Relaxed structures from a DFT study of C on Te's site in free-standing monolayer 2H-WTe2

They can include metastable forms and reference structures, such as a clean host or a free molecule. Learned potentials proposed many of the starting structures, and made any amorphous part.

A slab (CTe71W36, charge +2), relaxed in r2SCAN+rVV10:
108
Lattice="21.2283 0 0 -10.6142 18.3843 0 0 0 20" pbc="T T F"
Te 0 2.044 8.008
Te 3.545 2.044 8.308
Te 17.682 2.044 8.308
Te -1.779 5.129 8.296
Te 1.778 5.13 8.297
Te 0 8.196 8.327
Te -8.829 17.352 8.308
Te -5.286 17.352 8.332
Te 5.286 17.352 8.331
Te 8.828 17.352 8.308
Te 7.087 2.045 8.364
Te 10.614 2.045 8.381
Te 14.14 2.044 8.364
Te 5.312 5.107 8.355
Te 8.844 5.11 8.384
Te 12.383 5.11 8.384
Te 15.916 5.107 8.355
Te -3.54 8.188 8.36
Te 3.539 8.188 8.36
Te 7.081 8.176 8.38
Te 10.614 8.169 8.388
Te 14.146 8.176 8.38
Te -5.31 11.233 8.377
Te -1.773 11.247 8.37
Te 1.772 11.247 8.37
Te 5.309 11.233 8.377
Te 8.841 11.237 8.383
Te 12.386 11.237 8.383
Te -7.07 14.295 8.361
Te -3.532 14.301 8.374
Te 0 14.3 8.371
Te 3.531 14.3 8.374
Te 7.069 14.295 8.361
Te 10.614 14.294 8.35
Te -1.768 17.367 8.376
Te 1.767 17.367 8.376
W 0 0.137 10.026
W -1.636 3.008 10.023
W 1.635 3.009 10.023
W 3.552 0.001 10.111
W 17.676 0.002 10.11
W 5.283 3.049 10.139
W 15.944 3.048 10.139
W -3.524 6.122 10.133
W -0.001 6.129 10.099
W 3.524 6.122 10.134
W -8.854 15.34 10.138
W 8.853 15.339 10.138
W 7.057 0.004 10.164
W 10.613 0 10.181
W 14.171 0.003 10.164
W 8.843 3.065 10.182
W 12.385 3.065 10.182
W 7.063 6.131 10.176
W 10.613 6.124 10.189
W 14.165 6.131 10.176
W -5.305 9.186 10.178
W -1.754 9.192 10.158
W 1.754 9.192 10.158
W 5.303 9.186 10.178
W 8.849 9.196 10.188
W 12.379 9.197 10.188
W -7.07 12.268 10.179
W -3.545 12.26 10.177
W -0.001 12.256 10.174
W 3.545 12.26 10.177
W 7.07 12.269 10.179
W 10.613 12.266 10.175
W -5.311 15.331 10.163
W -1.761 15.324 10.177
W 1.761 15.325 10.177
W 5.309 15.331 10.163
C 0.001 2.029 10.746
Te 3.415 2.048 11.882
Te 17.812 2.048 11.882
Te -1.717 5.021 11.881
Te 1.716 5.022 11.881
Te 0 8.135 11.95
Te -8.897 17.457 11.881
Te 8.896 17.456 11.881
Te 7.043 2.045 11.966
Te 10.614 2.042 11.985
Te 14.185 2.045 11.965
Te 5.272 5.089 11.951
Te 8.831 5.107 11.985
Te 12.396 5.107 11.984
Te 15.956 5.089 11.95
Te -3.516 8.149 11.958
Te 3.515 8.149 11.959
Te 7.069 8.169 11.984
Te 10.614 8.171 11.992
Te 14.158 8.169 11.985
Te -5.307 11.234 11.981
Te -1.77 11.228 11.971
Te 1.769 11.228 11.971
Te 5.307 11.234 11.981
Te 8.843 11.25 11.982
Te 12.384 11.25 11.981
Te -7.093 14.331 11.964
Te -3.544 14.309 11.972
Te 0 14.297 11.982
Te 3.543 14.309 11.972
Te 7.091 14.332 11.963
Te 10.614 14.334 11.957
Te -5.335 17.378 11.96
Te -1.783 17.371 11.974
Te 1.783 17.372 11.974
Te 5.335 17.378 11.96

A slab (CTe71W36, charge +1, net moment 1 μB), relaxed in r2SCAN+rVV10:
108
Lattice="21.2283 0 0 -10.6142 18.3843 0 0 0 20" pbc="T T F"
Te -0.001 2.043 8.011
Te 3.549 2.042 8.311
Te 17.677 2.042 8.311
Te -1.777 5.126 8.307
Te 1.775 5.126 8.307
Te -0.001 8.196 8.331
Te -8.832 17.351 8.311
Te -5.287 17.351 8.333
Te 5.285 17.351 8.334
Te 8.83 17.351 8.312
Te 7.086 2.042 8.365
Te 10.613 2.045 8.383
Te 14.14 2.042 8.365
Te 5.309 5.108 8.357
Te 8.844 5.109 8.386
Te 12.382 5.109 8.386
Te 15.917 5.108 8.357
Te -3.54 8.185 8.364
Te 3.538 8.185 8.364
Te 7.078 8.174 8.385
Te 10.613 8.17 8.391
Te 14.149 8.174 8.384
Te -5.31 11.233 8.381
Te -1.772 11.244 8.375
Te 1.771 11.244 8.375
Te 5.308 11.234 8.381
Te 8.842 11.236 8.386
Te 12.384 11.235 8.386
Te -7.069 14.293 8.364
Te -3.533 14.298 8.376
Te -0.001 14.3 8.374
Te 3.532 14.298 8.377
Te 7.067 14.293 8.364
Te 10.613 14.295 8.354
Te -1.766 17.364 8.376
Te 1.764 17.364 8.377
W -0.001 0.143 10.028
W -1.639 2.998 10.027
W 1.637 2.998 10.027
W 3.549 -0.002 10.11
W 17.677 -0.002 10.11
W 5.287 3.053 10.139
W 15.939 3.053 10.14
W -3.526 6.12 10.138
W -0.001 6.136 10.106
W 3.524 6.121 10.138
W -8.851 15.338 10.139
W 8.849 15.338 10.139
W 7.06 -0.001 10.163
W 10.613 0.001 10.18
W 14.166 -0.001 10.164
W 8.84 3.063 10.181
W 12.386 3.063 10.181
W 7.063 6.126 10.177
W 10.613 6.125 10.189
W 14.163 6.126 10.177
W -5.303 9.188 10.18
W -1.757 9.189 10.161
W 1.755 9.188 10.162
W 5.301 9.188 10.18
W 8.845 9.195 10.189
W 12.381 9.195 10.188
W -7.073 12.266 10.18
W -3.544 12.257 10.178
W -0.001 12.258 10.176
W 3.542 12.257 10.179
W 7.071 12.266 10.18
W 10.613 12.268 10.176
W -5.31 15.331 10.163
W -1.764 15.322 10.177
W 1.763 15.322 10.177
W 5.309 15.331 10.163
C -0.001 2.035 10.755
Te 3.423 2.045 11.881
Te 17.804 2.045 11.881
Te -1.717 5.017 11.88
Te 1.715 5.017 11.88
Te -8.898 17.456 11.88
Te 8.896 17.456 11.88
Te 7.043 2.042 11.963
Te 10.613 2.043 11.982
Te 14.184 2.042 11.964
Te 5.273 5.088 11.952
Te 8.832 5.105 11.982
Te 12.394 5.105 11.982
Te 15.953 5.088 11.953
Te -3.518 8.147 11.961
Te -0.001 8.138 11.954
Te 3.516 8.147 11.961
Te 7.067 8.166 11.982
Te 10.613 8.171 11.989
Te 14.159 8.167 11.982
Te -5.308 11.234 11.981
Te -1.77 11.227 11.971
Te 1.768 11.226 11.971
Te 5.306 11.234 11.981
Te 8.844 11.248 11.981
Te 12.383 11.248 11.981
Te -7.091 14.33 11.962
Te -3.546 14.308 11.971
Te -0.001 14.299 11.981
Te 3.544 14.308 11.972
Te 7.089 14.33 11.963
Te 10.613 14.335 11.955
Te -5.335 17.378 11.957
Te -1.782 17.369 11.972
Te 1.78 17.369 11.972
Te 5.333 17.378 11.958

A slab (CTe71W36), relaxed in r2SCAN+rVV10:
108
Lattice="21.2283 0 0 -10.6142 18.3843 0 0 0 20" pbc="T T F"
Te 0 2.041 8.014
Te 3.552 2.041 8.32
Te 17.676 2.041 8.32
Te -1.772 5.123 8.321
Te 1.774 5.123 8.321
Te 0 8.196 8.336
Te -8.832 17.349 8.318
Te 8.831 17.35 8.318
Te -5.286 17.351 8.339
Te 5.286 17.351 8.338
Te 7.085 2.039 8.371
Te 10.614 2.045 8.383
Te 14.144 2.039 8.369
Te 5.309 5.109 8.359
Te 8.846 5.106 8.387
Te 12.383 5.106 8.388
Te 15.92 5.108 8.36
Te -3.538 8.182 8.369
Te 3.539 8.181 8.369
Te 7.076 8.171 8.388
Te 10.615 8.17 8.39
Te 14.154 8.171 8.386
Te -5.309 11.234 8.381
Te -1.77 11.242 8.379
Te 1.77 11.241 8.38
Te 5.308 11.234 8.382
Te 8.844 11.234 8.384
Te 12.384 11.234 8.387
Te -7.067 14.291 8.366
Te -3.533 14.296 8.378
Te 0 14.3 8.376
Te 3.532 14.295 8.377
Te 7.065 14.291 8.368
Te 10.613 14.296 8.358
Te -1.764 17.362 8.379
Te 1.764 17.362 8.38
W 0.001 0.145 10.032
W -1.638 2.989 10.035
W 1.638 2.989 10.036
W 5.29 3.061 10.145
W 15.938 3.06 10.144
W -3.527 6.119 10.144
W 0.001 6.144 10.115
W 3.528 6.118 10.144
W -8.846 15.333 10.141
W 8.845 15.335 10.142
W -7.065 18.38 10.114
W 7.064 18.38 10.114
W 10.613 0.005 10.18
W 8.841 3.06 10.182
W 12.389 3.058 10.182
W 7.066 6.121 10.178
W 10.613 6.127 10.188
W 14.164 6.122 10.178
W -5.301 9.192 10.18
W -1.758 9.186 10.165
W 1.759 9.185 10.165
W 5.3 9.191 10.181
W 8.846 9.194 10.187
W 12.386 9.19 10.187
W -7.075 12.263 10.18
W -3.542 12.255 10.179
W -0.001 12.262 10.178
W 3.542 12.256 10.18
W 7.075 12.259 10.18
W 10.611 12.268 10.176
W -5.309 15.33 10.165
W -1.766 15.32 10.178
W 1.766 15.317 10.178
W 5.305 15.331 10.165
W -3.549 18.379 10.166
W 3.55 18.38 10.166
C 0 2.038 10.767
Te 3.431 2.043 11.884
Te 17.797 2.043 11.884
Te -1.716 5.018 11.882
Te 1.717 5.017 11.883
Te -8.898 17.452 11.879
Te 8.897 17.453 11.878
Te 7.045 2.039 11.962
Te 10.614 2.043 11.982
Te 14.184 2.039 11.964
Te 5.277 5.091 11.958
Te 8.836 5.103 11.981
Te 12.394 5.102 11.979
Te 15.952 5.09 11.957
Te -3.519 8.148 11.962
Te 0 8.145 11.96
Te 3.52 8.148 11.963
Te 7.068 8.165 11.978
Te 10.615 8.171 11.986
Te 14.162 8.165 11.98
Te -5.308 11.236 11.981
Te -1.768 11.227 11.971
Te 1.767 11.227 11.97
Te 5.307 11.235 11.981
Te 8.846 11.245 11.98
Te 12.381 11.245 11.977
Te -7.088 14.325 11.963
Te -3.545 14.305 11.971
Te 0 14.3 11.981
Te 3.544 14.305 11.973
Te 7.086 14.325 11.962
Te 10.613 14.333 11.954
Te -5.333 17.376 11.957
Te -1.778 17.367 11.972
Te 1.778 17.367 11.97
Te 5.332 17.376 11.958

A slab (CTe71W36, net moment 2 μB), relaxed in r2SCAN+rVV10:
108
Lattice="21.2283 0 0 -10.6142 18.3843 0 0 0 20" pbc="T T F"
Te 0 2.041 7.984
Te -1.78 5.107 8.343
Te 1.78 5.108 8.343
Te -8.849 17.355 8.348
Te 8.848 17.354 8.346
Te 3.535 2.05 8.363
Te 7.084 2.039 8.387
Te 10.614 2.046 8.416
Te 14.143 2.039 8.385
Te 17.693 2.05 8.362
Te 5.314 5.11 8.387
Te 8.844 5.107 8.419
Te 12.383 5.107 8.419
Te 15.915 5.11 8.388
Te -3.539 8.182 8.388
Te 0 8.179 8.374
Te 3.538 8.182 8.389
Te 7.078 8.175 8.414
Te 10.614 8.171 8.423
Te 14.15 8.175 8.414
Te -5.308 11.233 8.415
Te -1.77 11.24 8.405
Te 1.77 11.241 8.405
Te 5.308 11.233 8.415
Te 8.843 11.236 8.416
Te 12.384 11.236 8.417
Te -7.072 14.299 8.398
Te -3.536 14.299 8.406
Te 0 14.299 8.406
Te 3.535 14.298 8.405
Te 7.071 14.299 8.399
Te 10.614 14.289 8.376
Te -5.296 17.357 8.36
Te -1.77 17.364 8.412
Te 1.77 17.364 8.412
Te 5.296 17.357 8.361
W -0.001 0.206 10.057
W -1.565 2.965 10.065
W 1.566 2.967 10.065
W 0.001 6.111 10.137
W -7.07 18.371 10.142
W 7.072 18.371 10.141
W 7.051 0.005 10.193
W 10.613 0.002 10.209
W 14.177 0.006 10.193
W 5.314 3.064 10.172
W 8.832 3.057 10.211
W 12.397 3.057 10.21
W 15.913 3.062 10.172
W -3.536 6.131 10.17
W 3.536 6.129 10.17
W 7.065 6.13 10.207
W 10.614 6.124 10.219
W 14.162 6.13 10.207
W -5.298 9.182 10.209
W -1.765 9.185 10.191
W 1.764 9.186 10.191
W 5.298 9.182 10.209
W 8.843 9.195 10.218
W 12.385 9.195 10.218
W -7.074 12.266 10.21
W -3.539 12.259 10.208
W 0 12.255 10.206
W 3.538 12.259 10.208
W 7.074 12.265 10.21
W 10.613 12.27 10.206
W -5.307 15.34 10.193
W -1.768 15.318 10.206
W 1.768 15.317 10.206
W 5.305 15.339 10.192
W 8.866 15.323 10.171
W 12.363 15.322 10.171
C 0.001 2.034 10.936
Te 3.415 2.054 11.897
Te 17.814 2.054 11.896
Te -1.725 5 11.91
Te 1.725 5 11.911
Te -8.916 17.457 11.906
Te 8.916 17.456 11.907
Te 7.043 2.039 12.002
Te 10.614 2.044 12.007
Te 14.184 2.038 12.003
Te 5.279 5.092 11.984
Te 8.833 5.102 12.009
Te 12.395 5.102 12.009
Te 15.949 5.091 11.982
Te -3.517 8.147 11.998
Te 0 8.124 11.972
Te 3.517 8.146 11.997
Te 7.067 8.168 12.012
Te 10.614 8.171 12.016
Te 14.161 8.168 12.012
Te -5.306 11.234 12.006
Te -1.767 11.224 12
Te 1.767 11.224 12
Te 5.306 11.234 12.006
Te 8.845 11.249 12.009
Te 12.383 11.249 12.009
Te -7.092 14.334 11.988
Te -3.548 14.308 12.001
Te 0 14.298 12.007
Te 3.547 14.308 12.001
Te 7.092 14.334 11.987
Te 10.614 14.328 11.995
Te -5.342 17.383 11.99
Te -1.786 17.369 11.996
Te 1.785 17.369 11.995
Te 5.342 17.383 11.989

A slab (CTe71W36), relaxed in HSE06:
108
Lattice="21.1208 0 0 -10.5604 18.2912 0 0 0 20" pbc="T T F"
Te 0 2.031 8.022
Te 3.539 2.028 8.304
Te 17.581 2.029 8.304
Te -1.765 5.101 8.304
Te 1.765 5.102 8.305
Te 5.285 5.084 8.348
Te 15.836 5.084 8.348
Te 0 8.157 8.326
Te 10.56 14.222 8.347
Te -8.784 17.26 8.303
Te -5.256 17.262 8.327
Te 5.256 17.262 8.326
Te 8.783 17.26 8.303
Te 7.051 2.03 8.362
Te 10.56 2.035 8.375
Te 14.07 2.03 8.361
Te 8.802 5.081 8.381
Te 12.319 5.081 8.382
Te -3.523 8.141 8.361
Te 3.523 8.141 8.36
Te 7.041 8.131 8.382
Te 10.56 8.129 8.384
Te 14.08 8.131 8.381
Te -5.282 11.177 8.374
Te -1.762 11.185 8.371
Te 1.761 11.185 8.372
Te 5.282 11.177 8.374
Te 8.799 11.176 8.38
Te 12.321 11.176 8.381
Te -7.031 14.218 8.359
Te -3.515 14.222 8.372
Te 0 14.227 8.368
Te 3.514 14.222 8.37
Te 7.03 14.218 8.36
Te -1.754 17.273 8.371
Te 1.753 17.273 8.372
W 0 0.133 10.015
W -1.642 2.981 10.017
W 1.643 2.98 10.017
W 5.261 3.046 10.13
W 15.858 3.046 10.13
W -3.509 6.084 10.13
W -0.001 6.112 10.099
W 3.51 6.085 10.13
W -8.804 15.258 10.129
W 8.804 15.259 10.129
W -7.028 18.286 10.098
W 7.027 18.286 10.098
W 10.56 0.005 10.17
W 8.797 3.045 10.171
W 12.324 3.044 10.171
W 7.029 6.09 10.168
W 10.56 6.098 10.18
W 14.093 6.091 10.168
W -5.275 9.146 10.171
W -1.749 9.139 10.153
W 1.749 9.138 10.153
W 5.274 9.145 10.171
W 8.802 9.146 10.179
W 12.32 9.145 10.18
W -7.038 12.2 10.171
W -3.524 12.192 10.17
W -0.001 12.199 10.168
W 3.524 12.193 10.17
W 7.038 12.199 10.171
W 10.559 12.208 10.167
W -1.756 15.242 10.168
W 1.756 15.24 10.168
W -5.281 15.255 10.153
W 5.279 15.255 10.153
W -3.531 18.285 10.154
W 3.532 18.286 10.153
C 0.001 2.029 10.737
Te 3.415 2.031 11.867
Te 7.007 2.03 11.946
Te 14.114 2.03 11.947
Te 17.705 2.031 11.867
Te -1.707 4.992 11.866
Te 1.707 4.993 11.866
Te 5.249 5.063 11.944
Te 15.872 5.063 11.944
Te -3.501 8.103 11.947
Te 0 8.101 11.945
Te 3.501 8.104 11.948
Te -7.053 14.256 11.948
Te 7.053 14.256 11.946
Te 10.56 14.263 11.942
Te -5.306 17.29 11.943
Te 5.305 17.29 11.943
Te -8.851 17.365 11.864
Te 8.85 17.365 11.864
Te 10.56 2.033 11.97
Te 8.79 5.077 11.968
Te 12.331 5.077 11.967
Te 7.031 8.123 11.967
Te 10.56 8.13 11.978
Te 14.09 8.123 11.968
Te -5.281 11.178 11.97
Te -1.759 11.168 11.958
Te 1.759 11.168 11.957
Te 5.28 11.178 11.97
Te 8.801 11.19 11.968
Te 12.319 11.19 11.966
Te -3.528 14.233 11.958
Te 0 14.227 11.969
Te 3.528 14.233 11.959
Te -1.77 17.279 11.959
Te 1.769 17.279 11.957

A slab (CTe71W36, charge -1, net moment 1 μB), relaxed in r2SCAN+rVV10:
108
Lattice="21.2283 0 0 -10.6142 18.3843 0 0 0 20" pbc="T T F"
Te 0 2.045 7.986
Te 3.539 2.05 8.349
Te 17.69 2.05 8.349
Te -1.775 5.105 8.349
Te 1.776 5.106 8.348
Te 7.08 2.039 8.394
Te 10.615 2.045 8.405
Te 14.15 2.039 8.396
Te 5.312 5.11 8.375
Te 8.846 5.105 8.415
Te 12.383 5.105 8.416
Te 15.917 5.109 8.376
Te -3.536 8.176 8.394
Te 0 8.182 8.357
Te 3.537 8.176 8.393
Te 7.075 8.173 8.416
Te 10.615 8.171 8.413
Te 14.154 8.172 8.415
Te -5.308 11.234 8.404
Te -1.769 11.237 8.405
Te 1.77 11.238 8.406
Te 5.309 11.235 8.404
Te 8.844 11.236 8.416
Te 12.386 11.236 8.416
Te -7.07 14.298 8.393
Te -3.536 14.298 8.407
Te 0.001 14.3 8.397
Te 3.538 14.299 8.408
Te 7.071 14.298 8.393
Te 10.615 14.295 8.376
Te -8.85 17.358 8.35
Te -5.298 17.359 8.358
Te -1.766 17.363 8.406
Te 1.768 17.363 8.407
Te 5.299 17.359 8.359
Te 8.851 17.359 8.352
W 17.683 -0.001 10.138
W 0.002 0.215 10.062
W -1.587 2.96 10.06
W 1.587 2.961 10.06
W 0.001 6.137 10.136
W -7.069 18.382 10.137
W 10.615 0.007 10.204
W 5.299 3.076 10.168
W 8.842 3.055 10.205
W 12.387 3.054 10.206
W 15.931 3.076 10.169
W 3.545 6.116 10.167
W 7.061 6.119 10.201
W 10.614 6.132 10.212
W 14.168 6.12 10.202
W 17.685 6.116 10.168
W -5.296 9.195 10.204
W -1.752 9.179 10.187
W 1.753 9.179 10.187
W 5.297 9.195 10.204
W 8.849 9.191 10.212
W 12.381 9.19 10.212
W -7.067 12.265 10.205
W -3.543 12.252 10.203
W 0 12.264 10.201
W 3.545 12.253 10.203
W 7.069 12.265 10.205
W 10.614 12.275 10.202
W -5.312 15.342 10.188
W -1.761 15.318 10.201
W 1.763 15.318 10.202
W 5.313 15.343 10.189
W 8.859 15.319 10.169
W 12.371 15.319 10.168
W -3.558 18.377 10.188
W 3.56 18.377 10.189
C 0.001 2.046 10.921
Te 3.42 2.055 11.901
Te 17.809 2.056 11.903
Te -1.719 5 11.9
Te 1.721 5.001 11.9
Te -8.913 17.458 11.9
Te 8.915 17.459 11.899
Te 7.04 2.039 11.984
Te 10.614 2.043 12.007
Te 14.189 2.039 11.985
Te 5.28 5.091 11.988
Te 8.835 5.101 12
Te 12.394 5.101 12
Te 15.95 5.091 11.989
Te -3.516 8.143 11.984
Te 0 8.129 11.983
Te 3.517 8.143 11.984
Te 7.066 8.165 11.999
Te 10.615 8.171 12.014
Te 14.164 8.166 12
Te -5.305 11.236 12.006
Te -1.766 11.222 11.99
Te 1.767 11.222 11.99
Te 5.307 11.236 12.006
Te 8.845 11.248 12
Te 12.384 11.247 11.999
Te -7.089 14.332 11.986
Te -3.548 14.308 11.989
Te 0 14.299 12.006
Te 3.549 14.308 11.99
Te 7.091 14.331 11.986
Te 10.615 14.331 11.989
Te -5.344 17.385 11.984
Te -1.781 17.368 11.991
Te 1.782 17.368 11.991
Te 5.345 17.385 11.985

A slab (CTe71W36, charge -1, net moment 1 μB), relaxed in HSE06:
108
Lattice="21.1208 0 0 -10.5604 18.2912 0 0 0 20" pbc="T T F"
Te 0 2.032 7.993
Te 3.523 2.037 8.346
Te 17.598 2.037 8.346
Te -1.766 5.08 8.346
Te 1.766 5.08 8.345
Te -8.804 17.27 8.346
Te 8.804 17.269 8.346
Te 7.044 2.029 8.392
Te 10.56 2.033 8.4
Te 14.077 2.029 8.392
Te 5.287 5.084 8.369
Te 8.801 5.079 8.413
Te 12.319 5.079 8.413
Te 15.834 5.084 8.369
Te -3.519 8.134 8.392
Te 0 8.141 8.352
Te 3.519 8.133 8.392
Te 7.039 8.131 8.413
Te 10.56 8.129 8.408
Te 14.081 8.131 8.413
Te -5.281 11.177 8.399
Te -1.76 11.18 8.404
Te 1.761 11.18 8.404
Te 5.281 11.177 8.399
Te 8.799 11.178 8.413
Te 12.322 11.178 8.413
Te -7.036 14.225 8.392
Te -3.518 14.224 8.404
Te 0 14.226 8.393
Te 3.519 14.224 8.404
Te 7.036 14.225 8.392
Te 10.561 14.219 8.369
Te -5.269 17.269 8.352
Te -1.758 17.274 8.404
Te 1.758 17.274 8.404
Te 5.27 17.269 8.353
W 0 0.207 10.054
W -1.582 2.945 10.054
W 1.581 2.945 10.053
W 0 6.109 10.13
W -7.03 18.285 10.131
W 7.03 18.285 10.131
W 10.561 0.008 10.197
W 8.8 3.038 10.199
W 12.321 3.038 10.199
W 5.272 3.064 10.161
W 15.849 3.065 10.162
W 3.53 6.081 10.161
W 7.024 6.087 10.195
W 10.56 6.102 10.207
W 14.097 6.087 10.195
W 17.59 6.081 10.162
W -1.742 9.131 10.182
W 1.742 9.131 10.182
W 8.805 9.142 10.207
W 12.316 9.143 10.207
W -5.271 9.15 10.199
W 5.271 9.15 10.198
W -7.031 12.2 10.199
W -3.528 12.189 10.197
W 0 12.203 10.195
W 3.528 12.189 10.197
W 7.031 12.2 10.199
W 10.561 12.213 10.195
W -1.752 15.238 10.196
W 1.752 15.238 10.196
W 8.819 15.241 10.162
W 12.302 15.241 10.162
W -5.284 15.265 10.182
W 5.284 15.265 10.182
W -3.541 18.282 10.182
W 3.541 18.282 10.182
C 0 2.032 10.917
Te 3.406 2.043 11.89
Te 17.715 2.043 11.891
Te -1.713 4.976 11.891
Te 1.712 4.976 11.89
Te -8.867 17.368 11.891
Te 8.867 17.368 11.891
Te 7.004 2.029 11.973
Te 10.56 2.031 11.999
Te 14.116 2.029 11.973
Te 5.254 5.065 11.982
Te 8.79 5.074 11.99
Te 12.331 5.075 11.99
Te 15.867 5.066 11.982
Te -3.499 8.1 11.974
Te 0 8.088 11.977
Te 3.499 8.099 11.973
Te 7.03 8.123 11.99
Te 10.56 8.129 12.007
Te 14.091 8.123 11.99
Te -5.279 11.178 12
Te -1.758 11.164 11.981
Te 1.758 11.164 11.981
Te 5.28 11.178 12
Te 8.8 11.189 11.99
Te 12.321 11.189 11.99
Te -3.53 14.234 11.981
Te 0 14.226 11.999
Te 3.531 14.234 11.981
Te -7.055 14.259 11.974
Te 7.056 14.259 11.974
Te 10.561 14.256 11.982
Te -5.316 17.295 11.977
Te -1.772 17.279 11.981
Te 1.772 17.279 11.981
Te 5.316 17.295 11.977

A slab (CTe71W36, charge -2), relaxed in r2SCAN+rVV10:
108
Lattice="21.2283 0 0 -10.6142 18.3843 0 0 0 20" pbc="T T F"
Te 0.002 2.045 7.964
Te 7.08 2.04 8.411
Te 10.616 2.044 8.425
Te 14.153 2.04 8.411
Te 3.535 2.065 8.372
Te 17.697 2.065 8.372
Te -1.783 5.094 8.374
Te 1.787 5.094 8.373
Te 5.322 5.115 8.389
Te 8.849 5.106 8.438
Te 12.384 5.105 8.438
Te 15.911 5.116 8.389
Te -3.533 8.176 8.412
Te 0.002 8.169 8.378
Te 3.538 8.176 8.412
Te 7.076 8.175 8.438
Te 10.616 8.173 8.432
Te 14.156 8.175 8.438
Te -5.305 11.236 8.425
Te -1.766 11.235 8.43
Te 1.771 11.235 8.429
Te 5.309 11.236 8.425
Te 8.844 11.236 8.439
Te 12.389 11.236 8.438
Te -7.07 14.301 8.41
Te -3.537 14.301 8.429
Te 0.002 14.3 8.417
Te 3.541 14.301 8.429
Te 7.074 14.301 8.41
Te 10.616 14.285 8.388
Te -8.865 17.357 8.373
Te -5.309 17.366 8.378
Te -1.768 17.364 8.429
Te 1.772 17.364 8.429
Te 5.314 17.367 8.378
Te 8.869 17.356 8.373
W 0.002 0.261 10.081
W -1.545 2.937 10.081
W 1.55 2.938 10.081
W 3.537 0.003 10.154
W 10.616 0.009 10.223
W 17.696 0.003 10.154
W 5.319 3.094 10.187
W 8.844 3.051 10.224
W 12.389 3.051 10.224
W 15.914 3.094 10.188
W 0.002 6.128 10.155
W 3.57 6.124 10.188
W 7.064 6.122 10.221
W 10.616 6.135 10.233
W 14.168 6.121 10.221
W 17.662 6.124 10.189
W -5.29 9.199 10.225
W -1.748 9.174 10.208
W 1.752 9.174 10.208
W 5.295 9.199 10.225
W 8.852 9.19 10.233
W 12.381 9.191 10.233
W -7.062 12.269 10.224
W -3.543 12.254 10.224
W 0.002 12.267 10.222
W 3.547 12.254 10.223
W 7.066 12.269 10.224
W 10.616 12.275 10.221
W -5.314 15.348 10.207
W -1.759 15.317 10.221
W 1.763 15.317 10.221
W 5.318 15.348 10.207
W 8.868 15.296 10.188
W 12.365 15.296 10.188
W -3.562 18.379 10.207
W 3.567 18.379 10.207
C 0.002 2.046 11.001
Te 3.418 2.071 11.912
Te 17.814 2.071 11.912
Te -1.729 4.989 11.912
Te 1.733 4.989 11.912
Te -8.928 17.455 11.911
Te 8.933 17.455 11.911
Te 7.041 2.04 12.005
Te 10.616 2.042 12.025
Te 14.192 2.04 12.006
Te 5.289 5.096 12.013
Te 8.838 5.101 12.017
Te 12.395 5.101 12.017
Te 15.943 5.096 12.014
Te -3.514 8.142 12.006
Te 0.002 8.115 12.002
Te 3.518 8.142 12.006
Te 7.067 8.168 12.018
Te 10.616 8.172 12.036
Te 14.166 8.168 12.018
Te -5.303 11.238 12.026
Te -1.764 11.22 12.008
Te 1.768 11.219 12.008
Te 5.308 11.238 12.026
Te 8.845 11.249 12.017
Te 12.387 11.249 12.017
Te -7.089 14.335 12.006
Te -3.549 14.312 12.007
Te 0.002 14.3 12.027
Te 3.553 14.312 12.007
Te 7.093 14.335 12.007
Te 10.616 14.323 12.014
Te -5.356 17.394 12
Te -1.783 17.37 12.007
Te 1.787 17.37 12.007
Te 5.36 17.394 12
